Relaxed structures from a DFT study of vanadium on Mo's site beside an adatom of H in free-standing monolayer 2H-MoSe2

They can include metastable forms and reference structures, such as a clean host or a free molecule. Learned potentials proposed many of the starting structures, and made any amorphous part.

A slab (HMo35Se72V), relaxed in r2SCAN+rVV10:
109
Lattice="19.822 0 0 -9.911 17.1663 0 0 0 19" pbc="T T F"
Se 3.297 1.903 7.814
Se 6.603 1.906 7.791
Se 9.911 1.907 7.782
Se 13.22 1.907 7.791
Se 16.525 1.903 7.813
Se -1.65 4.757 7.799
Se 1.649 4.756 7.801
Se 4.952 4.764 7.791
Se 8.258 4.767 7.782
Se 11.563 4.767 7.782
Se 14.868 4.764 7.79
Se -3.304 7.626 7.784
Se 0 7.622 7.788
Se 3.303 7.625 7.784
Se 6.607 7.629 7.783
Se 9.91 7.63 7.782
Se 13.214 7.629 7.782
Se -4.958 10.492 7.784
Se -1.653 10.489 7.781
Se 1.653 10.489 7.781
Se 4.958 10.492 7.784
Se 8.261 10.495 7.792
Se 11.56 10.495 7.792
Se -6.616 13.358 7.801
Se -3.31 13.355 7.788
Se 0 13.352 7.781
Se 3.31 13.355 7.788
Se 6.616 13.359 7.801
Se 9.911 13.36 7.813
Se -4.966 16.216 7.8
Se -1.655 16.213 7.784
Se 1.655 16.214 7.784
Se 4.966 16.216 7.8
Se 0 1.863 7.872
Se -8.294 16.233 7.871
Se 8.298 16.235 7.874
Mo 9.911 0 9.439
Mo 13.212 -0.002 9.448
Mo 8.261 2.861 9.441
Mo 11.561 2.861 9.441
Mo -3.305 5.725 9.448
Mo 3.304 5.724 9.449
Mo 6.608 5.722 9.441
Mo 9.91 5.722 9.438
Mo 13.213 5.723 9.441
Mo -4.956 8.583 9.439
Mo -1.653 8.583 9.44
Mo 1.652 8.583 9.44
Mo 4.955 8.583 9.44
Mo 8.259 8.582 9.441
Mo 11.562 8.581 9.441
Mo -6.604 11.441 9.449
Mo -3.304 11.442 9.44
Mo 0 11.444 9.436
Mo 3.304 11.443 9.44
Mo 6.604 11.442 9.449
Mo -1.651 14.305 9.44
Mo 1.651 14.305 9.44
Mo -3.3 17.165 9.449
V 0.002 0 9.513
Mo 3.322 0.006 9.48
Mo 16.502 0.006 9.478
Mo 1.666 2.871 9.479
Mo 4.959 2.862 9.457
Mo 14.863 2.863 9.457
Mo 18.156 2.871 9.478
Mo -0.001 5.722 9.454
Mo 9.91 11.441 9.458
Mo -4.955 14.305 9.455
Mo 4.955 14.305 9.455
Mo 8.258 14.287 9.48
Mo 11.565 14.286 9.48
Se 3.323 1.918 11.134
Se 6.618 1.908 11.105
Se 9.911 1.907 11.097
Se 13.204 1.908 11.105
Se 16.499 1.918 11.132
Se -0.002 1.968 11.13
Se -1.66 4.789 11.119
Se 1.658 4.789 11.12
Se 4.961 4.776 11.105
Se 8.261 4.769 11.096
Se 11.56 4.769 11.096
Se 14.86 4.777 11.105
Se -3.305 7.635 11.099
Se -0.001 7.637 11.101
Se 3.304 7.635 11.1
Se 6.607 7.629 11.097
Se 9.911 7.626 11.097
Se 13.214 7.629 11.097
Se -4.95 10.485 11.1
Se -1.65 10.491 11.095
Se 1.65 10.491 11.096
Se 4.95 10.486 11.1
Se 8.254 10.481 11.105
Se 11.567 10.48 11.105
Se -6.591 13.333 11.12
Se -3.296 13.347 11.101
Se 0 13.349 11.096
Se 3.297 13.348 11.101
Se 6.593 13.335 11.121
Se 9.911 13.33 11.135
Se -8.197 16.177 11.137
Se -4.932 16.208 11.122
Se -1.645 16.21 11.1
Se 1.646 16.21 11.099
Se 4.934 16.208 11.12
Se 8.21 16.185 11.128
H -9.855 17.156 11.219

A slab (HMo35Se72V), relaxed in r2SCAN+rVV10:
109
Lattice="19.822 0 0 -9.911 17.1663 0 0 0 19" pbc="T T F"
Se 0.012 1.881 7.23
Se 3.306 1.907 7.204
Se 6.607 1.905 7.196
Se 9.909 1.906 7.195
Se 13.212 1.907 7.205
Se 16.51 1.919 7.198
Se -1.648 4.761 7.202
Se 1.654 4.768 7.195
Se 4.955 4.767 7.196
Se 8.258 4.766 7.196
Se 11.562 4.767 7.196
Se 14.865 4.771 7.198
Se -3.302 7.628 7.195
Se 0.001 7.627 7.196
Se 3.303 7.628 7.195
Se 6.607 7.626 7.195
Se 9.911 7.627 7.196
Se 13.216 7.629 7.196
Se -4.955 10.491 7.195
Se -1.651 10.49 7.195
Se 1.653 10.49 7.194
Se 4.954 10.485 7.196
Se 8.259 10.486 7.205
Se 11.566 10.486 7.199
Se 6.606 13.34 7.193
Se 9.918 13.336 7.198
Se -6.61 13.356 7.203
Se -3.304 13.351 7.196
Se 0.001 13.351 7.194
Se 3.308 13.352 7.203
Se -8.274 16.234 7.231
Se -4.954 16.212 7.195
Se -1.652 16.211 7.195
Se 1.648 16.212 7.196
Se 4.946 16.215 7.193
Se 8.304 16.237 7.308
V 0.087 0.049 8.871
Mo 3.324 -0.001 8.862
Mo 9.909 -0.001 8.853
Mo 16.444 0.04 8.869
Mo 1.663 2.877 8.862
Mo 4.961 2.863 8.856
Mo 8.259 2.859 8.852
Mo 11.558 2.861 8.855
Mo 14.863 2.871 8.861
Mo 18.16 2.859 8.863
Mo -3.303 5.724 8.856
Mo 0.005 5.722 8.856
Mo 3.304 5.724 8.854
Mo 6.607 5.721 8.853
Mo 9.91 5.72 8.853
Mo 13.213 5.723 8.854
Mo -4.953 8.583 8.853
Mo -1.65 8.582 8.852
Mo 1.653 8.583 8.852
Mo 4.955 8.579 8.853
Mo 8.258 8.576 8.855
Mo 11.564 8.579 8.854
Mo -6.604 11.442 8.856
Mo -3.302 11.443 8.852
Mo 0.002 11.444 8.851
Mo 3.305 11.439 8.854
Mo 6.597 11.438 8.86
Mo 9.919 11.435 8.862
Mo 8.258 14.219 8.869
Mo -4.952 14.308 8.856
Mo -1.65 14.303 8.852
Mo 1.649 14.306 8.854
Mo 4.964 14.309 8.859
Mo 11.557 14.296 8.864
Mo -3.301 17.163 8.854
Mo 3.294 17.158 8.86
Se 8.305 16.237 10.329
Se 0.018 1.901 10.502
Se 3.314 1.912 10.516
Se 6.61 1.905 10.511
Se 9.907 1.906 10.511
Se 13.205 1.91 10.512
Se 16.505 1.934 10.531
Se -1.648 4.77 10.514
Se 1.656 4.777 10.519
Se 4.957 4.769 10.511
Se 8.258 4.766 10.509
Se 11.56 4.769 10.511
Se 14.863 4.779 10.514
Se -3.301 7.631 10.511
Se 0.001 7.631 10.51
Se 3.303 7.629 10.51
Se 6.606 7.624 10.511
Se 9.911 7.625 10.511
Se 13.217 7.629 10.51
Se -4.952 10.49 10.511
Se -1.65 10.49 10.508
Se 1.651 10.489 10.51
Se 4.948 10.479 10.514
Se 8.257 10.478 10.513
Se 11.572 10.479 10.515
Se -3.301 13.35 10.51
Se 0 13.349 10.51
Se 3.302 13.349 10.508
Se 6.593 13.328 10.53
Se 9.929 13.324 10.531
Se -6.603 13.352 10.514
Se -8.254 16.229 10.502
Se -4.944 16.21 10.519
Se -1.651 16.21 10.51
Se 1.64 16.21 10.514
Se 4.929 16.209 10.53
H 8.216 16.187 11.807

A slab (HMo35Se72V, charge +1, net moment 1 μB), relaxed in r2SCAN+rVV10:
109
Lattice="19.822 0 0 -9.911 17.1663 0 0 0 19" pbc="T T F"
Se 0.009 1.881 7.226
Se 3.312 1.911 7.194
Se 6.61 1.906 7.191
Se 9.909 1.908 7.19
Se 13.213 1.908 7.203
Se 16.51 1.915 7.198
Se -1.649 4.764 7.196
Se 1.655 4.763 7.195
Se 4.956 4.769 7.191
Se 8.261 4.768 7.189
Se 11.562 4.766 7.191
Se 14.862 4.772 7.193
Se -3.302 7.626 7.192
Se 0 7.627 7.191
Se 3.305 7.629 7.189
Se 6.608 7.625 7.191
Se 9.91 7.627 7.191
Se 13.216 7.629 7.19
Se -4.957 10.491 7.192
Se -1.65 10.49 7.189
Se 1.654 10.488 7.191
Se 4.955 10.485 7.193
Se 8.26 10.487 7.203
Se 11.565 10.483 7.193
Se 6.605 13.338 7.19
Se 9.914 13.336 7.197
Se -6.61 13.355 7.198
Se -3.304 13.35 7.19
Se 0 13.352 7.191
Se 3.311 13.354 7.203
Se -8.276 16.231 7.224
Se -4.958 16.215 7.196
Se -1.651 16.212 7.189
Se 1.649 16.212 7.193
Se 4.943 16.214 7.189
Se 8.304 16.237 7.315
Mo 8.259 2.863 8.849
Mo 6.61 5.718 8.849
Mo 9.911 5.721 8.849
Mo -4.954 8.583 8.849
Mo -1.651 8.584 8.849
Mo 1.653 8.579 8.849
Mo -3.302 11.442 8.849
Mo 0.002 11.444 8.848
Mo -1.653 14.306 8.849
Mo 3.311 0.012 8.86
Mo 9.909 0 8.85
Mo 16.432 0.037 8.872
V 0.101 0.053 8.873
Mo 1.668 2.861 8.86
Mo 4.962 2.863 8.852
Mo 11.557 2.861 8.852
Mo 14.866 2.874 8.86
Mo 18.164 2.865 8.862
Mo 0.002 5.722 8.853
Mo 3.306 5.727 8.85
Mo 13.212 5.725 8.851
Mo 16.516 5.718 8.853
Mo 4.956 8.579 8.85
Mo 8.258 8.576 8.852
Mo 11.564 8.576 8.851
Mo 3.305 11.438 8.852
Mo 6.597 11.437 8.859
Mo 9.923 11.434 8.86
Mo 13.213 11.441 8.853
Mo 8.253 14.21 8.872
Mo -4.952 14.304 8.852
Mo 1.648 14.306 8.852
Mo 4.97 14.312 8.86
Mo 11.56 14.298 8.863
Mo -3.298 17.165 8.85
Mo 3.295 17.159 8.859
Se 8.304 16.237 10.333
Se 0.015 1.904 10.505
Se 3.321 1.916 10.52
Se 6.614 1.906 10.509
Se 9.906 1.908 10.509
Se 13.204 1.913 10.511
Se 16.504 1.934 10.53
Se -1.649 4.775 10.515
Se 1.658 4.773 10.512
Se 4.958 4.772 10.509
Se 8.261 4.768 10.508
Se 11.56 4.769 10.509
Se 14.859 4.782 10.515
Se -3.302 7.63 10.507
Se 0 7.631 10.509
Se 3.304 7.63 10.51
Se 6.607 7.622 10.509
Se 9.911 7.624 10.51
Se 13.217 7.63 10.509
Se -4.953 10.489 10.508
Se -1.65 10.491 10.507
Se 1.65 10.487 10.508
Se 4.947 10.478 10.514
Se 8.26 10.477 10.511
Se 11.573 10.475 10.515
Se -6.601 13.349 10.514
Se -3.301 13.348 10.509
Se -0.003 13.35 10.508
Se 3.302 13.349 10.506
Se 6.59 13.323 10.536
Se 9.928 13.321 10.532
Se -8.252 16.225 10.508
Se -4.947 16.213 10.512
Se -1.651 16.211 10.51
Se 1.639 16.21 10.513
Se 4.923 16.208 10.537
H 8.221 16.19 11.811

A slab (HMo35Se72V, charge +1, net moment 1 μB), relaxed in r2SCAN+rVV10:
109
Lattice="19.822 0 0 -9.911 17.1663 0 0 0 19" pbc="T T F"
Se 3.295 1.909 7.809
Se 6.606 1.91 7.783
Se 9.911 1.907 7.775
Se 13.217 1.91 7.783
Se 16.529 1.908 7.808
Se -1.65 4.758 7.795
Se 1.652 4.758 7.795
Se 4.955 4.763 7.787
Se 8.258 4.769 7.775
Se 11.565 4.769 7.775
Se 14.868 4.763 7.786
Se -3.302 7.626 7.777
Se 0 7.618 7.785
Se 3.303 7.627 7.777
Se 6.609 7.629 7.773
Se 9.911 7.628 7.771
Se 13.214 7.63 7.773
Se -4.957 10.49 7.773
Se -1.654 10.49 7.773
Se 1.654 10.489 7.773
Se 4.956 10.49 7.772
Se 8.259 10.492 7.777
Se 11.564 10.492 7.777
Se -6.617 13.361 7.788
Se -3.307 13.355 7.777
Se -0.001 13.351 7.772
Se 3.306 13.355 7.777
Se 6.617 13.359 7.786
Se 9.911 13.353 7.788
Se -4.964 16.216 7.788
Se -1.656 16.216 7.777
Se 1.656 16.215 7.777
Se 4.963 16.215 7.787
Se 0 1.867 7.884
Se -8.297 16.24 7.855
Se 8.298 16.241 7.855
Mo 6.607 0.002 9.442
Mo 9.912 -0.001 9.434
Mo 13.216 0.003 9.441
Mo 8.263 2.863 9.436
Mo 11.56 2.862 9.436
Mo -3.306 5.727 9.445
Mo 3.307 5.728 9.445
Mo 6.609 5.725 9.436
Mo 9.912 5.721 9.432
Mo 13.214 5.726 9.436
Mo -4.956 8.582 9.432
Mo -1.652 8.585 9.435
Mo 1.653 8.584 9.435
Mo 4.957 8.582 9.432
Mo 8.262 8.583 9.432
Mo 11.56 8.582 9.432
Mo -6.604 11.441 9.436
Mo -3.306 11.445 9.432
Mo 0 11.442 9.431
Mo 3.306 11.445 9.432
Mo 6.603 11.441 9.435
Mo 9.912 11.439 9.441
Mo -4.954 14.305 9.443
Mo -1.65 14.306 9.433
Mo 1.649 14.305 9.433
Mo 4.954 14.305 9.442
Mo 3.32 0.006 9.468
Mo 16.5 0.003 9.466
Mo 1.676 2.883 9.485
Mo 4.961 2.859 9.453
Mo 14.862 2.858 9.452
Mo 18.147 2.884 9.484
Mo 0.001 5.715 9.453
Mo 8.267 14.29 9.46
Mo 11.553 14.29 9.46
V 9.912 17.159 9.506
Se 3.328 1.914 11.131
Se 6.622 1.908 11.102
Se 9.911 1.906 11.094
Se 13.202 1.909 11.102
Se 16.496 1.911 11.13
Se -1.667 4.803 11.126
Se 1.669 4.803 11.125
Se 4.966 4.776 11.101
Se 8.262 4.772 11.093
Se 11.561 4.771 11.093
Se 14.857 4.775 11.101
Se -3.307 7.64 11.096
Se 0 7.638 11.097
Se 3.307 7.641 11.096
Se 6.611 7.633 11.092
Se 9.911 7.627 11.091
Se 13.212 7.633 11.092
Se -4.953 10.487 11.092
Se -1.652 10.494 11.091
Se 1.653 10.493 11.09
Se 4.953 10.487 11.092
Se 8.255 10.484 11.093
Se 11.567 10.484 11.094
Se -6.6 13.339 11.103
Se -3.297 13.349 11.094
Se 0 13.349 11.091
Se 3.298 13.349 11.093
Se 6.599 13.338 11.103
Se 9.91 13.328 11.12
Se -8.224 16.186 11.11
Se -4.937 16.205 11.112
Se -1.648 16.211 11.094
Se 1.649 16.211 11.093
Se 4.937 16.204 11.112
Se 8.225 16.188 11.108
H 0.003 0.362 11.229
Se 0 2.039 11.182

A slab (HMo35Se72V, charge +1, net moment 1 μB), relaxed in r2SCAN+rVV10:
109
Lattice="19.822 0 0 -9.911 17.1663 0 0 0 19" pbc="T T F"
Se 6.608 1.908 7.745
Se 9.916 1.907 7.75
Se 1.65 4.776 7.744
Se 4.957 4.765 7.748
Se 8.259 4.767 7.747
Se -3.302 7.626 7.75
Se 6.609 7.629 7.747
Se 9.911 7.626 7.747
Se 13.215 7.626 7.748
Se -4.955 10.487 7.745
Se -1.65 10.489 7.747
Se 1.657 10.49 7.749
Se -3.303 13.35 7.748
Se -4.948 16.204 7.738
Se -1.65 16.213 7.75
Se -0.003 1.871 7.824
Se 3.293 1.904 7.764
Se 13.22 1.902 7.771
Se 16.52 1.892 7.811
Se -1.651 4.762 7.763
Se 11.564 4.764 7.752
Se 14.869 4.761 7.765
Se 0.002 7.626 7.752
Se 3.307 7.627 7.751
Se 4.962 10.491 7.759
Se 8.255 10.489 7.759
Se 11.563 10.489 7.753
Se 9.902 13.348 7.771
Se -6.617 13.353 7.757
Se 0.007 13.351 7.751
Se 3.313 13.351 7.768
Se 6.618 13.36 7.786
Se -8.294 16.232 7.814
Se 1.661 16.214 7.763
Se 4.977 16.216 7.812
Se 8.287 16.23 7.844
Mo 6.603 0.002 9.405
Mo 9.909 0.002 9.41
Mo 13.206 0.002 9.439
Mo -1.657 2.878 9.444
Mo 1.662 2.904 9.426
Mo 4.958 2.858 9.408
Mo 8.26 2.857 9.405
Mo 11.56 2.861 9.417
Mo 14.855 2.866 9.44
Mo -3.3 5.728 9.418
Mo 0.006 5.719 9.416
Mo 3.305 5.716 9.409
Mo 6.607 5.723 9.405
Mo 9.911 5.72 9.406
Mo 13.212 5.723 9.411
Mo -4.954 8.582 9.406
Mo -1.652 8.582 9.407
Mo 1.654 8.584 9.407
Mo 4.96 8.578 9.41
Mo 8.26 8.576 9.409
Mo 11.563 8.578 9.406
Mo -6.601 11.439 9.409
Mo -3.304 11.442 9.404
Mo 0.003 11.442 9.407
Mo 3.305 11.437 9.416
Mo 6.609 11.439 9.428
Mo 9.911 11.431 9.419
Mo -4.955 14.307 9.408
Mo -1.649 14.302 9.405
Mo 1.652 14.303 9.418
Mo 4.955 14.292 9.445
Mo 11.557 14.287 9.427
Mo -6.566 17.149 9.416
Mo 8.272 14.281 9.46
Mo 6.614 17.163 9.503
V 9.895 17.159 9.456
Se 0.018 1.897 11.064
Se 3.31 1.907 11.068
Se 6.611 1.907 11.065
Se 9.904 1.908 11.07
Se 13.195 1.916 11.093
Se 16.51 1.985 11.112
Se -1.646 4.793 11.088
Se 1.659 4.79 11.088
Se 4.961 4.767 11.065
Se 8.258 4.767 11.062
Se 11.558 4.773 11.069
Se 14.859 4.791 11.079
Se -3.303 7.638 11.07
Se 0.002 7.635 11.066
Se 3.306 7.627 11.065
Se 6.609 7.623 11.068
Se 9.913 7.623 11.066
Se 13.214 7.631 11.066
Se -4.951 10.487 11.066
Se -1.652 10.49 11.063
Se 1.649 10.485 11.069
Se 4.953 10.477 11.076
Se 8.261 10.471 11.077
Se 11.573 10.478 11.068
Se -6.598 13.343 11.073
Se -3.301 13.347 11.063
Se -0.005 13.346 11.069
Se 3.288 13.331 11.084
Se 6.606 13.329 11.105
Se 9.933 13.309 11.099
Se -8.245 16.224 11.054
Se -4.934 16.202 11.08
Se -1.656 16.211 11.062
Se 1.628 16.208 11.08
Se 4.88 16.173 11.117
Se 8.444 16.149 11.168
H 6.929 16.884 11.262

A slab (HMo35Se72V, charge +1, net moment 3 μB), relaxed in r2SCAN+rVV10:
109
Lattice="19.822 0 0 -9.911 17.1663 0 0 0 19" pbc="T T F"
Se 3.325 1.908 7.222
Se 6.615 1.907 7.223
Se 9.905 1.908 7.221
Se 13.197 1.904 7.228
Se 16.515 1.925 7.242
Se -1.652 4.799 7.21
Se 1.661 4.764 7.228
Se 4.961 4.771 7.222
Se 8.26 4.77 7.218
Se 11.557 4.768 7.221
Se 14.857 4.77 7.223
Se -3.307 7.631 7.22
Se 0.005 7.631 7.222
Se 3.307 7.63 7.218
Se 6.608 7.628 7.218
Se 9.908 7.63 7.22
Se 13.212 7.628 7.215
Se -4.953 10.486 7.22
Se -1.649 10.487 7.218
Se 1.651 10.487 7.219
Se 4.954 10.485 7.223
Se 8.259 10.491 7.229
Se 11.562 10.486 7.219
Se -6.586 13.337 7.219
Se -3.297 13.347 7.221
Se -0.001 13.347 7.221
Se 3.299 13.346 7.234
Se 6.587 13.338 7.214
Se 9.918 13.357 7.228
Se -8.209 16.205 7.228
Se -4.929 16.212 7.225
Se -1.648 16.207 7.216
Se 1.629 16.209 7.223
Se 4.889 16.198 7.189
Se -0.003 1.91 7.269
Se 8.278 16.267 7.393
V 0.229 0.026 8.907
Mo 3.347 0.006 8.891
Mo 9.899 -0.001 8.882
Mo 16.32 0.001 8.9
Mo -1.664 2.935 8.888
Mo 1.69 2.861 8.889
Mo 4.966 2.864 8.883
Mo 8.26 2.866 8.88
Mo 11.552 2.861 8.882
Mo 14.843 2.869 8.887
Mo -3.306 5.726 8.881
Mo 0 5.726 8.882
Mo 3.311 5.73 8.88
Mo 6.613 5.724 8.879
Mo 9.907 5.723 8.878
Mo 13.207 5.728 8.878
Mo -1.651 8.584 8.878
Mo 1.657 8.583 8.879
Mo 4.958 8.579 8.88
Mo 8.255 8.581 8.88
Mo 11.565 8.581 8.878
Mo 14.861 8.58 8.877
Mo -3.298 11.439 8.878
Mo 0 11.44 8.879
Mo 3.3 11.433 8.882
Mo 6.6 11.444 8.888
Mo 9.92 11.445 8.885
Mo 13.214 11.436 8.88
Mo 8.224 14.206 8.894
Mo -8.217 14.281 8.888
Mo -4.944 14.3 8.883
Mo -1.649 14.303 8.881
Mo 1.641 14.304 8.884
Mo 4.954 14.314 8.891
Mo -3.282 17.162 8.882
Mo 3.274 17.154 8.89
Se 8.274 16.263 10.336
Se 0.004 1.932 10.521
Se 6.618 1.908 10.54
Se 9.903 1.91 10.541
Se 13.191 1.91 10.544
Se 16.505 1.942 10.54
Se 1.664 4.774 10.539
Se 4.963 4.775 10.538
Se 8.26 4.771 10.539
Se 11.556 4.772 10.537
Se 14.854 4.779 10.54
Se -3.308 7.634 10.536
Se 0.004 7.634 10.537
Se 3.306 7.63 10.541
Se 6.608 7.626 10.54
Se 9.91 7.628 10.536
Se 13.212 7.629 10.539
Se -4.951 10.484 10.536
Se -1.65 10.486 10.539
Se 1.648 10.485 10.541
Se 4.949 10.479 10.542
Se 8.261 10.483 10.538
Se 11.567 10.48 10.541
Se -6.58 13.33 10.548
Se -3.295 13.343 10.54
Se -0.004 13.344 10.541
Se 3.292 13.341 10.537
Se 9.927 13.342 10.547
Se -4.921 16.209 10.545
Se -1.648 16.205 10.546
Se 1.62 16.207 10.546
Se 3.332 1.913 10.553
Se -1.653 4.808 10.557
Se 6.579 13.327 10.567
Se -8.191 16.193 10.566
Se 4.873 16.192 10.599
H 8.156 16.153 11.811

A slab (HMo35Se72V, charge +1, net moment 3 μB), relaxed in r2SCAN+rVV10:
109
Lattice="19.822 0 0 -9.911 17.1663 0 0 0 19" pbc="T T F"
Se 9.91 13.323 7.637
Se -8.194 16.182 7.642
Se 8.193 16.182 7.642
Se 6.601 1.916 7.709
Se 9.911 1.911 7.699
Se 13.22 1.916 7.708
Se -1.648 4.777 7.745
Se 1.647 4.776 7.746
Se 4.952 4.764 7.716
Se 8.257 4.765 7.698
Se 11.564 4.765 7.698
Se 14.869 4.764 7.715
Se -3.302 7.627 7.701
Se 0 7.623 7.72
Se 3.301 7.626 7.701
Se 6.604 7.619 7.686
Se 9.911 7.617 7.678
Se 13.217 7.619 7.685
Se -4.945 10.479 7.673
Se -1.649 10.487 7.69
Se 1.648 10.487 7.69
Se 4.944 10.479 7.674
Se 8.252 10.471 7.665
Se 11.57 10.472 7.665
Se -6.587 13.327 7.66
Se -3.295 13.35 7.682
Se 3.294 13.35 7.682
Se 6.586 13.327 7.661
Se 0 13.353 7.687
Se -4.928 16.216 7.685
Se -1.648 16.219 7.697
Se 1.648 16.219 7.697
Se 4.928 16.216 7.686
Se 3.275 1.928 7.753
Se 16.546 1.929 7.753
Se -0.001 1.875 7.932
V 9.91 16.94 9.198
Mo 9.911 5.722 9.349
Mo 4.96 8.586 9.345
Mo 8.261 8.576 9.334
Mo 11.56 8.576 9.334
Mo 14.861 8.586 9.345
Mo -6.6 11.429 9.325
Mo -3.305 11.442 9.34
Mo 0 11.447 9.348
Mo 3.305 11.442 9.341
Mo 6.599 11.429 9.325
Mo 9.911 11.432 9.313
Mo -4.952 14.302 9.335
Mo -1.65 14.305 9.348
Mo 1.649 14.305 9.348
Mo 4.951 14.301 9.335
Mo 8.259 14.269 9.299
Mo 11.563 14.269 9.298
Mo 6.612 0.004 9.36
Mo 9.911 0.005 9.357
Mo 13.21 0.004 9.36
Mo 4.958 2.862 9.384
Mo 8.261 2.862 9.361
Mo 11.56 2.862 9.361
Mo 14.863 2.862 9.384
Mo -3.315 5.739 9.379
Mo -0.001 5.736 9.407
Mo 3.314 5.738 9.38
Mo 6.609 5.725 9.359
Mo 13.212 5.725 9.358
Mo -1.656 8.592 9.361
Mo 1.656 8.592 9.361
Mo -6.564 17.147 9.356
Mo 6.565 17.148 9.356
Mo -1.69 2.948 9.468
Mo 1.688 2.946 9.469
Se -8.27 16.191 10.939
Se 8.27 16.191 10.94
Se 6.622 1.906 11.028
Se 9.911 1.908 11.02
Se 13.2 1.906 11.028
Se 4.974 4.78 11.033
Se 8.265 4.774 11.014
Se 11.556 4.774 11.014
Se 14.847 4.78 11.033
Se 6.616 7.64 11.005
Se 9.911 7.634 10.999
Se 13.205 7.64 11.005
Se -3.321 7.661 11.02
Se 0 7.67 11.033
Se 3.32 7.661 11.021
Se -4.961 10.495 10.999
Se -1.656 10.505 11.009
Se 1.655 10.505 11.009
Se 4.96 10.495 10.999
Se 8.262 10.488 10.981
Se 11.56 10.488 10.981
Se -6.616 13.337 10.977
Se -3.307 13.347 10.999
Se 3.306 13.347 10.999
Se 6.615 13.336 10.977
Se 9.911 13.334 10.965
Se 0 13.353 11.007
Se -4.935 16.189 11.016
Se -1.647 16.208 11.013
Se 1.647 16.208 11.013
Se 4.935 16.19 11.016
Se 3.328 1.883 11.055
Se 16.494 1.884 11.054
Se -1.692 4.868 11.089
Se 1.691 4.867 11.089
H -0.013 0.81 11.201
Se -0.001 2.293 11.363

A slab (HMo35Se72V, charge +1, net moment 1 μB), relaxed in HSE06:
109
Lattice="19.6876 0 0 -9.8438 17.05 0 0 0 19" pbc="T T F"
Se 3.271 1.896 7.815
Se 6.561 1.896 7.783
Se 9.844 1.894 7.776
Se 13.127 1.896 7.783
Se 16.417 1.895 7.815
Se -1.639 4.726 7.797
Se 1.64 4.726 7.797
Se 4.921 4.729 7.79
Se 8.202 4.735 7.776
Se 11.486 4.735 7.776
Se 14.767 4.729 7.79
Se -3.281 7.573 7.779
Se 0 7.564 7.79
Se 3.281 7.574 7.778
Se 6.564 7.576 7.773
Se 9.844 7.574 7.771
Se 13.124 7.576 7.773
Se -4.923 10.418 7.773
Se -1.642 10.418 7.775
Se 1.643 10.417 7.775
Se 4.923 10.418 7.773
Se 8.203 10.418 7.778
Se 11.485 10.418 7.777
Se -6.574 13.269 7.792
Se -3.285 13.264 7.778
Se 0 13.26 7.774
Se 3.285 13.264 7.778
Se 6.574 13.269 7.792
Se 9.844 13.258 7.786
Se -4.931 16.107 7.791
Se -1.645 16.105 7.779
Se 1.645 16.105 7.779
Se 4.93 16.106 7.789
Se 0 1.855 7.896
Se -8.244 16.131 7.857
Se 8.244 16.131 7.858
Mo 6.562 0.004 9.436
Mo 9.844 0 9.428
Mo 13.127 0.004 9.436
Mo 4.931 2.836 9.448
Mo 8.206 2.842 9.43
Mo 11.482 2.841 9.43
Mo 14.757 2.836 9.448
Mo -3.282 5.687 9.441
Mo 3.282 5.688 9.44
Mo 6.565 5.686 9.429
Mo 9.844 5.682 9.425
Mo 13.123 5.686 9.429
Mo -1.643 8.526 9.43
Mo 1.643 8.525 9.43
Mo 4.924 8.524 9.425
Mo 8.206 8.521 9.424
Mo 11.482 8.521 9.425
Mo 14.764 8.524 9.426
Mo -6.56 11.36 9.429
Mo -3.284 11.367 9.426
Mo 0 11.365 9.424
Mo 3.284 11.366 9.425
Mo 6.559 11.36 9.429
Mo 9.845 11.361 9.435
Mo -4.919 14.21 9.437
Mo -1.64 14.207 9.427
Mo 1.64 14.207 9.427
Mo 4.919 14.211 9.437
Mo 3.294 -0.001 9.466
Mo 1.67 2.871 9.484
Mo 18.019 2.873 9.484
Mo 0 5.673 9.451
Mo 8.222 14.19 9.456
Mo 11.466 14.192 9.456
Mo 6.547 17.046 9.465
V 9.846 17.035 9.509
Se 3.308 1.9 11.12
Se 6.579 1.894 11.091
Se 9.844 1.893 11.08
Se 13.109 1.894 11.091
Se 16.38 1.899 11.119
Se 4.934 4.743 11.087
Se 8.207 4.738 11.079
Se 11.481 4.738 11.079
Se 14.754 4.743 11.087
Se -1.658 4.777 11.119
Se 1.659 4.776 11.119
Se -3.286 7.589 11.083
Se 0 7.587 11.084
Se 3.287 7.589 11.083
Se 6.566 7.58 11.078
Se 9.844 7.574 11.077
Se 13.122 7.58 11.078
Se -4.92 10.415 11.079
Se -1.642 10.422 11.077
Se 1.642 10.422 11.077
Se 4.92 10.415 11.079
Se 8.2 10.409 11.079
Se 11.488 10.408 11.08
Se -6.556 13.246 11.088
Se 6.556 13.245 11.088
Se 9.844 13.23 11.111
Se -3.276 13.257 11.081
Se 0 13.258 11.077
Se 3.276 13.257 11.081
Se -8.167 16.073 11.103
Se -4.9 16.094 11.101
Se -1.636 16.1 11.08
Se 1.637 16.1 11.079
Se 4.9 16.094 11.102
Se 8.167 16.073 11.101
H 0.004 0.393 11.229
Se 0.001 2.045 11.183
